Relaxed structures: MgCl2 on Cu2WS4

In the stack, the two sheets are strained by up to about 3% to share a cell.

The stack (Cl30Cu12Mg15S24W6), relaxed in r2SCAN+rVV10:
87
Lattice="10.8252 0 0 5.4126 15.9323 0 0 0 22.6717" pbc="T T F"
S 1.294 1.277 6.995
S 6.708 1.279 6.993
S 4.118 4.037 6.996
S 9.531 4.038 6.995
S 6.706 6.585 6.996
S 12.121 6.583 6.994
S 4.117 9.349 6.993
S 9.531 9.348 6.991
S 6.705 11.899 6.991
S 12.123 11.899 6.986
S 9.53 14.658 6.991
S 14.942 14.659 6.992
Cu 2.705 0 8.288
W 5.415 -0.001 8.289
Cu 8.12 0.002 8.288
W 10.823 0.002 8.292
Cu 5.411 2.656 8.288
Cu 10.823 2.657 8.29
Cu 2.707 5.309 8.291
W 5.412 5.311 8.297
Cu 8.12 5.31 8.289
W 10.825 5.312 8.295
Cu 5.41 7.968 8.291
Cu 10.828 7.969 8.289
W 5.409 10.625 8.291
Cu 8.116 10.624 8.283
W 10.828 10.624 8.285
Cu 13.531 10.626 8.286
Cu 5.411 13.277 8.284
Cu 10.83 13.279 8.279
S 4.12 1.269 9.589
S 9.53 1.275 9.595
S 6.705 4.036 9.596
S 12.116 4.035 9.596
S 4.12 6.584 9.599
S 9.533 6.593 9.589
S 6.702 9.354 9.592
S 12.124 9.354 9.589
S 4.115 11.9 9.591
S 9.531 11.903 9.572
S 6.703 14.654 9.585
S 12.126 14.656 9.583
Cl 3.915 2.3 12.945
Cl 7.529 2.292 12.923
Cl 11.139 2.292 12.926
Cl 2.109 5.481 12.931
Cl 5.724 5.485 12.933
Cl 9.33 5.467 12.939
Cl 3.92 8.672 12.918
Cl 7.534 8.658 12.945
Cl 11.127 8.657 12.937
Cl 5.727 11.851 12.93
Cl 12.936 11.852 12.919
Cl 7.537 15.044 12.941
Cl 11.128 15.04 12.943
Cl 14.741 15.034 12.919
Cl 9.33 11.854 12.955
Mg 0.308 0.164 14.283
Mg 3.922 0.164 14.313
Mg 7.533 0.176 14.293
Mg 9.341 3.343 14.293
Mg 2.112 3.352 14.31
Mg 5.724 3.362 14.291
Mg 3.911 6.546 14.289
Mg 7.534 6.535 14.309
Mg 11.126 6.536 14.309
Mg 5.722 9.722 14.308
Mg 9.335 9.735 14.295
Mg 12.937 9.716 14.281
Mg 7.522 12.92 14.293
Mg 11.148 12.907 14.306
Mg 14.737 12.905 14.302
Cl 2.11 1.232 15.665
Cl 5.727 1.239 15.663
Cl 9.334 1.232 15.66
Cl 3.919 4.425 15.664
Cl 7.528 4.416 15.664
Cl 11.134 4.42 15.668
Cl 5.717 7.605 15.663
Cl 9.331 7.608 15.669
Cl 12.94 7.609 15.661
Cl 3.912 10.791 15.66
Cl 7.525 10.795 15.667
Cl 11.143 10.792 15.661
Cl 5.721 13.981 15.662
Cl 9.333 13.977 15.667
Cl 12.94 13.981 15.662
